Relaxed structures from a DFT study of an ordered monolayer of the phosphonic acid C12H11O3P (R-PO(OH)2 → RPO3H* + H*, R = biphenyl-4-yl, H* on a surface anion) on bare Cu2O(111)

They can include metastable forms, forms that only their symmetry keeps from distorting, and reference structures, such as a clean host or a free molecule. Many lattices were held, and may come from another functional. Learned potentials proposed many of the starting structures, and made any amorphous part.

A slab (36 C, 32 Cu, 33 H, 25 O and 3 P atoms), relaxed in rev-vdW-DF2 with the first 24 atoms held:
129
Lattice="0 10.3618 0 -5.9824 0 0 0 0 42" pbc="T T F"
O -2.482 1.739 1
O -5.474 6.92 1
Cu -1.04 2.603 1.627
Cu -4.031 7.784 1.627
Cu -2.604 0.077 1.687
Cu -3.858 2.662 1.716
Cu -5.595 5.258 1.687
Cu -0.867 7.843 1.716
O -5.477 3.472 2.111
O -2.486 8.653 2.111
Cu -2.011 4.684 2.224
Cu -5.002 9.865 2.224
O -0.15 0.395 3.472
O -3.141 5.576 3.472
Cu -5.933 3.676 3.914
Cu -2.941 8.857 3.914
Cu -4.649 1.229 4.211
Cu -1.657 1.218 4.158
Cu -4.649 6.399 4.158
Cu -1.658 6.41 4.211
Cu -3.211 3.872 4.253
Cu -0.219 9.053 4.253
O -3.14 2.11 4.836
O -0.149 7.291 4.836
O -0.219 3.801 5.785
O -3.222 9.05 5.784
Cu -4.722 4.704 6.521
Cu -1.704 4.704 6.495
Cu -3.199 7.33 6.516
Cu -0.222 2.075 6.56
Cu -4.716 9.88 6.57
Cu -1.727 9.857 6.587
Cu -3.256 1.945 6.666
Cu -0.149 7.402 6.667
O -3.204 5.59 7.2
O -0.234 0.348 7.344
O -3.312 1.886 8.513
O -0.152 7.514 8.503
Cu -1.775 2.914 8.654
Cu -4.805 2.923 8.841
Cu -0.214 5.702 8.842
Cu -3.142 5.745 9.057
Cu -0.277 0.557 9.212
Cu -1.699 8.244 9.165
Cu -3.224 0.225 9.301
O -0.332 3.915 9.341
Cu -4.621 8.194 9.277
O -3.142 8.907 10.154
H -0.514 3.82 10.331
O -3.065 5.842 10.923
O -0.244 0.789 11.105
H -3.003 8.788 11.148
H -3.044 3.243 11.34
O -1.467 3.028 11.445
O -4.023 3.528 11.36
O -5.546 5.472 11.514
H -5.913 9.769 11.747
P -4.1 5.075 11.761
O -2.68 0.936 11.966
P -1.252 1.619 11.956
O -5.806 8.823 12.117
H -0.357 6.206 12.189
H -2.612 10.332 12.345
O -2.359 8.938 12.732
O -1.082 6.779 12.816
P -1.007 8.288 13.023
H -4.683 2.31 13.269
H -1.699 4.321 13.262
C -3.684 5.146 13.519
C -0.708 1.604 13.668
C -5.41 2.041 14.039
C -2.438 4.686 13.974
H -5.603 5.919 14.164
H -4.493 9.251 14.262
H -2.628 0.93 14.417
C -4.609 5.592 14.47
C -1.622 1.265 14.678
C -0.505 8.551 14.731
C -5.201 8.998 15.057
C -2.121 4.711 15.328
C -5.067 2.142 15.385
H -2.377 7.814 15.534
H -4.067 2.508 15.626
H -1.134 4.35 15.621
C -4.282 5.629 15.824
C -1.375 8.186 15.768
C -1.263 1.352 16.018
C -3.023 5.207 16.29
C -5.97 1.792 16.412
C -4.808 9.095 16.391
H -5.034 6.016 16.515
H -3.797 9.453 16.598
H -2.008 1.068 16.765
C -0.97 8.276 17.098
C -5.665 8.734 17.447
H -3.626 2.729 17.499
H -0.65 4.479 17.489
C -2.654 5.293 17.727
C -5.598 1.885 17.848
H -1.678 7.969 17.869
C -4.346 2.391 18.245
C -1.389 4.876 18.187
H -4.545 6.137 18.387
H -3.297 9.721 18.46
H -1.483 1.078 18.62
C -3.553 5.796 18.686
C -0.501 1.485 18.868
C -5.229 8.815 18.867
C -3.975 9.342 19.227
C -1.046 4.944 19.537
C -3.999 2.502 19.591
H -1.051 7.923 19.692
H -3.021 2.91 19.858
H -0.059 4.601 19.855
C -0.075 8.357 19.91
C -3.213 5.868 20.036
C -0.158 1.598 20.212
C -1.959 5.437 20.472
C -4.896 2.108 20.584
C -3.571 9.416 20.558
H -3.94 6.267 20.747
H -2.59 9.834 20.798
H -0.871 1.279 20.978
C -5.657 8.434 21.243
H -1.691 5.488 21.531
H -4.625 2.192 21.64
C -4.41 8.965 21.578
H -0.346 8.068 22.024
H -4.095 9.027 22.623

A slab (36 C, 32 Cu, 33 H, 25 O and 3 P atoms), relaxed in rev-vdW-DF2 with the first 24 atoms held:
129
Lattice="0 10.3618 0 -5.9824 0 0 0 0 42" pbc="T T F"
O -2.482 1.739 1
O -5.474 6.92 1
Cu -1.04 2.603 1.627
Cu -4.031 7.784 1.627
Cu -2.604 0.077 1.687
Cu -3.858 2.662 1.716
Cu -5.595 5.258 1.687
Cu -0.867 7.843 1.716
O -5.477 3.472 2.111
O -2.486 8.653 2.111
Cu -2.011 4.684 2.224
Cu -5.002 9.865 2.224
O -0.15 0.395 3.472
O -3.141 5.576 3.472
Cu -5.933 3.676 3.914
Cu -2.941 8.857 3.914
Cu -4.649 1.229 4.211
Cu -1.657 1.218 4.158
Cu -4.649 6.399 4.158
Cu -1.658 6.41 4.211
Cu -3.211 3.872 4.253
Cu -0.219 9.053 4.253
O -3.14 2.11 4.836
O -0.149 7.291 4.836
O -0.22 3.864 5.785
O -3.248 8.982 5.779
Cu -0.247 2.143 6.517
Cu -3.203 7.25 6.548
Cu -4.717 9.894 6.535
Cu -1.754 9.884 6.482
Cu -4.699 4.686 6.57
Cu -1.71 4.676 6.583
Cu -3.292 2.215 6.661
Cu -0.085 7.118 6.662
O -0.264 0.408 7.212
O -3.199 5.524 7.344
O -3.44 2.32 8.492
O -0.058 7.049 8.507
Cu -1.594 8.073 8.6
Cu -3.262 0.502 8.804
Cu -4.555 8.102 8.83
Cu -0.425 0.588 9.066
Cu -1.895 3.07 9.131
Cu -3.15 5.8 9.206
Cu -4.956 3.002 9.256
Cu -0.289 5.399 9.278
O -3.019 9.076 9.288
O -0.455 3.728 10.119
H -2.814 9.008 10.281
O -0.491 0.631 10.954
H -0.655 3.628 11.11
O -3.263 6.151 11.085
O -3.923 0.382 11.202
O -5.34 8.711 11.241
H -0.33 8.409 11.3
O -1.928 8.341 11.483
P -5.311 10.258 11.637
H -3.744 4.847 11.788
H -3.39 1.18 11.983
O -0.846 6.176 11.983
P -2.242 6.937 11.955
O -3.956 3.955 12.23
H -0.988 5.205 12.312
O -1.379 3.785 12.578
O -2.962 1.782 12.85
P -2.752 3.278 13.01
H -1.543 0.588 13.332
H -4.825 6.277 13.447
C -5.474 10.331 13.429
C -2.778 6.949 13.667
H -3.441 9.702 13.877
C -0.719 0.328 13.987
C -4.043 6.587 14.145
H -0.814 7.701 14.216
C -4.408 10.003 14.284
C -1.795 7.377 14.577
H -5.036 2.872 14.704
C -2.972 3.533 14.77
H -0.947 4.178 15.15
C -4.208 3.199 15.343
C -0.888 0.4 15.367
C -4.301 6.609 15.518
C -1.908 3.909 15.596
C -4.587 10.06 15.665
H -1.848 0.739 15.767
H -5.281 6.283 15.88
C -2.067 7.409 15.935
C -5.815 0.081 16.237
H -3.759 9.774 16.317
C -3.317 7.007 16.438
H -1.306 7.783 16.622
C -4.376 3.252 16.722
C -2.075 3.931 16.979
H -5.333 2.957 17.157
C -3.307 3.604 17.568
H -1.242 4.239 17.616
H -2.075 9.832 17.648
C -0.019 0.147 17.704
H -5.627 7.663 17.698
C -3.567 7.056 17.894
H -3.991 0.825 18.134
C -1.256 10.174 18.285
C -4.828 7.409 18.397
H -1.555 6.484 18.455
C -4.956 0.539 18.559
C -2.539 6.791 18.817
C -3.477 3.61 19.036
H -5.491 4.391 18.982
H -1.501 2.821 19.45
C -4.685 4.021 19.62
C -1.443 10.227 19.665
C -5.055 7.509 19.769
C -5.147 0.613 19.938
C -2.437 3.185 19.882
H -0.054 7.822 20.129
H -2.407 9.935 20.088
C -2.766 6.878 20.189
C -0.398 0.273 20.497
H -4.33 0.954 20.577
C -4.024 7.245 20.671
H -1.959 6.64 20.887
C -4.852 4.017 21.003
C -2.606 3.173 21.266
H -5.796 4.361 21.433
H -0.544 0.324 21.58
H -4.201 7.317 21.747
C -3.813 3.59 21.834
H -1.792 2.817 21.903
H -3.943 3.583 22.919

A slab (36 C, 32 Cu, 33 H, 25 O and 3 P atoms), relaxed in rev-vdW-DF2 with the first 24 atoms held:
129
Lattice="0 10.3618 0 -5.9824 0 0 0 0 42" pbc="T T F"
O -2.482 1.739 1
O -5.474 6.92 1
Cu -1.04 2.603 1.627
Cu -4.031 7.784 1.627
Cu -2.604 0.077 1.687
Cu -3.858 2.662 1.716
Cu -5.595 5.258 1.687
Cu -0.867 7.843 1.716
O -5.477 3.472 2.111
O -2.486 8.653 2.111
Cu -2.011 4.684 2.224
Cu -5.002 9.865 2.224
O -0.15 0.395 3.472
O -3.141 5.576 3.472
Cu -5.933 3.676 3.914
Cu -2.941 8.857 3.914
Cu -4.649 1.229 4.211
Cu -1.657 1.218 4.158
Cu -4.649 6.399 4.158
Cu -1.658 6.41 4.211
Cu -3.211 3.872 4.253
Cu -0.219 9.053 4.253
O -3.14 2.11 4.836
O -0.149 7.291 4.836
O -0.23 3.886 5.783
O -3.238 8.954 5.783
Cu -0.248 2.161 6.503
Cu -4.703 9.877 6.528
Cu -1.749 9.867 6.473
Cu -4.712 4.689 6.596
Cu -1.723 4.679 6.603
Cu -3.203 7.235 6.577
Cu -3.299 2.188 6.663
Cu -0.103 7.139 6.661
O -0.253 0.413 7.16
O -3.211 5.516 7.386
O -3.457 2.247 8.495
O -0.069 7.072 8.501
Cu -1.6 8.083 8.68
Cu -3.292 0.438 8.844
Cu -4.554 8.109 8.846
Cu -0.491 0.418 9.007
Cu -1.911 3.015 9.114
Cu -4.972 2.963 9.227
Cu -0.295 5.38 9.178
Cu -3.19 5.807 9.251
O -3.025 9.043 9.397
O -0.465 3.73 10.053
H -2.856 8.961 10.42
O -0.709 0.285 10.867
H -0.658 3.708 11.06
O -3.343 6.13 11.143
O -4.193 0.422 11.223
O -5.232 8.547 11.271
H -5.928 7.891 11.535
P -5.492 10.094 11.629
H -3.413 1.16 11.84
H -3.75 4.799 11.797
O -2.336 8.466 11.752
O -0.928 6.424 11.953
P -2.43 7.001 12.056
O -3.909 3.886 12.228
H -0.948 5.428 12.212
O -2.596 1.776 12.342
O -1.306 3.945 12.48
P -2.605 3.218 12.829
H -1.77 0.343 13.445
C -5.688 10.113 13.418
H -4.894 6.039 13.583
H -3.635 9.479 13.72
C -2.854 6.741 13.786
C -0.914 0.06 14.05
C -4.579 9.747 14.202
C -4.094 6.312 14.276
H -0.876 7.449 14.344
H -4.853 2.509 14.522
C -2.799 3.2 14.614
C -1.843 7.085 14.701
H -0.786 3.861 15.027
C -4.018 2.786 15.173
C -1.009 0.041 15.439
C -1.732 3.527 15.46
C -4.692 9.696 15.589
C -4.311 6.216 15.652
H -1.948 0.346 15.911
H -5.276 5.849 16.013
C -2.068 6.988 16.066
H -3.836 9.364 16.18
C -5.897 10.03 16.236
C -4.166 2.715 16.555
C -3.304 6.549 16.573
C -1.881 3.431 16.842
H -1.279 7.291 16.757
H -5.116 2.373 16.974
C -3.099 3.033 17.416
H -1.047 3.71 17.492
H -2.088 9.305 17.71
C -0.034 9.993 17.711
H -5.58 7.13 17.939
C -3.516 6.5 18.036
H -3.991 0.3 18.086
C -1.239 9.607 18.327
H -1.494 5.88 18.502
C -4.932 10.337 18.537
C -4.763 6.824 18.594
C -3.263 2.965 18.884
H -5.283 3.732 18.864
C -2.465 6.169 18.91
H -1.279 2.177 19.264
C -4.472 3.348 19.487
C -2.217 2.52 19.71
C -1.355 9.564 19.716
C -5.054 10.317 19.926
C -4.95 6.833 19.976
H -2.294 9.232 20.165
C -2.653 6.172 20.29
H -5.921 7.121 20.382
H -4.207 0.261 20.544
C -0.273 9.927 20.52
C -3.895 6.513 20.83
C -4.631 3.3 20.869
H -1.831 5.881 20.949
C -2.379 2.466 21.095
H -5.576 3.625 21.313
H -0.364 9.901 21.61
H -1.559 2.096 21.717
C -3.584 2.859 21.682
H -4.043 6.512 21.913
H -3.708 2.819 22.767

A slab (32 Cu and 16 O atoms), relaxed in rev-vdW-DF2 with the first 24 atoms held:
48
Lattice="0 10.3618 0 -5.9824 0 0 0 0 42" pbc="T T F"
O -2.482 1.739 1
O -5.474 6.92 1
Cu -1.04 2.603 1.627
Cu -4.031 7.784 1.627
Cu -2.604 0.077 1.687
Cu -3.858 2.662 1.716
Cu -5.595 5.258 1.687
Cu -0.867 7.843 1.716
O -5.477 3.472 2.111
O -2.486 8.653 2.111
Cu -2.011 4.684 2.224
Cu -5.002 9.865 2.224
O -0.15 0.395 3.472
O -3.141 5.576 3.472
Cu -5.933 3.676 3.914
Cu -2.941 8.857 3.914
Cu -4.649 1.229 4.211
Cu -1.657 1.218 4.158
Cu -4.649 6.399 4.158
Cu -1.658 6.41 4.211
Cu -3.211 3.872 4.253
Cu -0.219 9.053 4.253
O -3.14 2.11 4.836
O -0.149 7.291 4.836
O -0.332 3.856 5.748
O -3.143 9.022 5.776
Cu -0.209 2.1 6.387
Cu -3.243 7.26 6.397
Cu -4.848 4.732 6.497
Cu -1.834 4.708 6.455
Cu -4.598 9.916 6.515
Cu -1.628 9.874 6.461
Cu -3.347 2.219 6.691
Cu -0.083 7.417 6.697
O -0.137 0.385 7.167
O -3.332 5.548 7.184
O -3.617 2.392 8.546
O -5.95 7.589 8.564
Cu -0.845 1.226 8.724
Cu -2.756 6.431 8.777
Cu -5.226 3.212 9.019
Cu -0.342 5.826 9.038
Cu -3.243 0.64 9.053
Cu -2.081 3.303 9.087
Cu -4.348 8.406 9.056
Cu -1.507 8.505 9.097
O -0.623 4.171 9.738
O -2.964 9.356 9.776

A slab (12 C, 16 Cu, 11 H, 11 O and 1 P atoms), relaxed in rev-vdW-DF2 with the first 12 atoms held:
51
Lattice="2.9912 -5.1809 0 2.9912 5.1809 0 0 0 42" pbc="T T F"
O 3.5 1.739 1
Cu 1.951 -2.578 1.627
Cu 3.378 0.077 1.687
Cu 2.124 2.662 1.716
O 3.496 -1.709 2.111
Cu 0.98 -0.497 2.224
O 2.842 -4.786 3.472
Cu 3.041 -1.505 3.914
Cu 1.334 1.229 4.211
Cu 4.325 1.218 4.158
Cu 2.772 3.872 4.253
O 2.842 2.11 4.836
O 2.77 -1.352 5.785
Cu 1.293 -0.482 6.543
Cu 4.26 -0.492 6.545
Cu 2.783 -3.061 6.558
Cu 2.817 2.111 6.671
O 2.778 -4.802 7.256
O 2.773 2.126 8.511
Cu 4.209 -2.174 8.959
Cu 2.75 0.336 8.95
Cu 1.285 -2.177 9.112
Cu 5.697 0.364 9.12
O 2.777 -1.325 9.806
H 3.068 -1.129 10.832
O 5.655 0.51 10.966
O 3.591 -0.713 12.039
P 5.017 -0.209 12.158
H 0.902 -1.344 12.506
O 2.925 3.672 12.515
H 1.153 1.607 13.048
C 5.132 0.922 13.548
C 3.302 -3.492 13.741
H 3.144 0.483 14.278
C 4.047 1.081 14.422
C 3.362 -2.57 14.782
H 4.257 -1.952 14.894
C 4.109 2.017 15.451
C 2.264 -2.372 15.637
H 3.257 2.127 16.128
H 3.291 4.58 16.245
C 2.295 -1.324 16.683
C 1.18 -0.492 16.886
H 4.312 -1.759 17.337
C 3.437 -1.119 17.477
C 1.204 0.507 17.86
H 3.325 -4.025 17.986
C 3.456 -0.127 18.458
C 2.339 0.69 18.653
H 4.349 0.006 19.074
H 2.356 1.472 19.416

A slab (12 C, 16 Cu, 11 H, 11 O and 1 P atoms), relaxed in rev-vdW-DF2 with the first 12 atoms held:
51
Lattice="2.9912 -5.1809 0 2.9912 5.1809 0 0 0 42" pbc="T T F"
O 3.5 1.739 1
Cu 1.951 -2.578 1.627
Cu 3.378 0.077 1.687
Cu 2.124 2.662 1.716
O 3.496 -1.709 2.111
Cu 0.98 -0.497 2.224
O 2.842 -4.786 3.472
Cu 3.041 -1.505 3.914
Cu 1.334 1.229 4.211
Cu 4.325 1.218 4.158
Cu 2.772 3.872 4.253
O 2.842 2.11 4.836
O 2.775 -1.346 5.784
Cu 2.781 -3.052 6.545
Cu 1.3 -0.486 6.544
Cu 4.26 -0.492 6.536
Cu 2.796 2.108 6.672
O 2.778 -4.797 7.212
O 2.781 2.122 8.509
Cu 1.328 -2.181 9.04
Cu 2.785 0.361 9.048
Cu 2.807 -4.698 9.058
Cu 4.318 -2.179 9.25
O 2.769 -1.316 9.908
O 2.796 -4.545 10.902
H 2.6 -1.249 10.881
O 2.575 3.258 11.474
P 2.926 4.651 11.897
O 1.522 -0.565 12.354
H 1.887 0.335 12.503
H 2.264 -3.06 12.926
C 4.97 0.009 13.333
C 4.788 1.38 13.579
H 4.439 -1.994 13.951
C 4.315 -0.926 14.148
C 3.96 1.801 14.615
H 3.802 2.871 14.769
C 3.477 -0.5 15.177
C 3.274 0.871 15.417
H 2.975 -1.242 15.805
H 0.785 -0.088 15.935
C 2.333 1.333 16.461
C 1.077 0.72 16.612
H 3.635 2.894 17.205
C 2.659 2.412 17.303
C 3.168 -4.012 17.579
H 5.18 0.693 17.664
C 1.762 2.853 18.275
C 3.508 -2.946 18.416
H 5.031 -1.497 18.928
H 2.802 -2.596 19.174

A slab (12 C, 16 Cu, 11 H, 11 O and 1 P atoms), relaxed in rev-vdW-DF2 with the first 12 atoms held:
51
Lattice="2.9912 -5.1809 0 2.9912 5.1809 0 0 0 42" pbc="T T F"
O 3.5 1.739 1
Cu 1.951 -2.578 1.627
Cu 3.378 0.077 1.687
Cu 2.124 2.662 1.716
O 3.496 -1.709 2.111
Cu 0.98 -0.497 2.224
O 2.842 -4.786 3.472
Cu 3.041 -1.505 3.914
Cu 1.334 1.229 4.211
Cu 4.325 1.218 4.158
Cu 2.772 3.872 4.253
O 2.842 2.11 4.836
O 2.781 -1.345 5.784
Cu 1.299 -0.485 6.538
Cu 4.271 -0.495 6.54
Cu 2.794 -3.053 6.556
Cu 2.834 2.09 6.675
O 2.782 -4.801 7.238
O 2.853 2.126 8.516
Cu 1.414 -2.145 8.933
Cu 4.321 -2.145 9.009
Cu 2.892 -4.721 9.093
Cu 2.872 0.395 9.14
O 2.854 -1.33 9.82
H 2.737 -1.639 10.825
O 3.221 -4.673 10.911
O 2.469 -2.413 12.025
P 2.669 -3.908 12.114
O 4.275 0.518 12.455
H 3.669 1.018 13.045
H 3.515 3.952 13.291
C 0.808 0.905 13.469
H 4.336 -2.214 13.843
C 1.032 -0.429 13.832
C 1.52 1.923 14.125
C 1.944 -0.741 14.831
H 2.145 -1.789 15.066
C 2.437 1.604 15.132
C 2.665 0.262 15.5
H 2.955 2.409 15.661
H 5.12 1.368 15.951
C 3.647 -0.104 16.545
C 4.874 0.571 16.658
H 2.427 -1.69 17.377
C 3.385 -1.164 17.432
C 5.811 0.197 17.62
H 0.786 0.722 17.672
C 4.321 -1.536 18.397
C 2.548 4.322 18.493
H 4.093 -2.356 19.083
H 3.285 4.026 19.245

A slab (16 Cu and 8 O atoms), relaxed in rev-vdW-DF2 with the first 12 atoms held:
24
Lattice="2.9912 -5.1809 0 2.9912 5.1809 0 0 0 42" pbc="T T F"
O 3.5 1.739 1
Cu 1.951 -2.578 1.627
Cu 3.378 0.077 1.687
Cu 2.124 2.662 1.716
O 3.496 -1.709 2.111
Cu 0.98 -0.497 2.224
O 2.842 -4.786 3.472
Cu 3.041 -1.505 3.914
Cu 1.334 1.229 4.211
Cu 4.325 1.218 4.158
Cu 2.772 3.872 4.253
O 2.842 2.11 4.836
O 2.757 -1.375 5.766
Cu 4.275 -0.471 6.393
Cu 2.751 -3.085 6.508
Cu 1.26 -0.512 6.46
Cu 2.758 1.892 6.69
O 2.779 -4.812 7.187
O 2.662 1.577 8.542
Cu 5.388 -0.705 8.712
Cu 2.761 -0.218 9.047
Cu 4.151 2.574 9.045
Cu 4.126 -2.708 9.106
O 2.659 -1.883 9.782
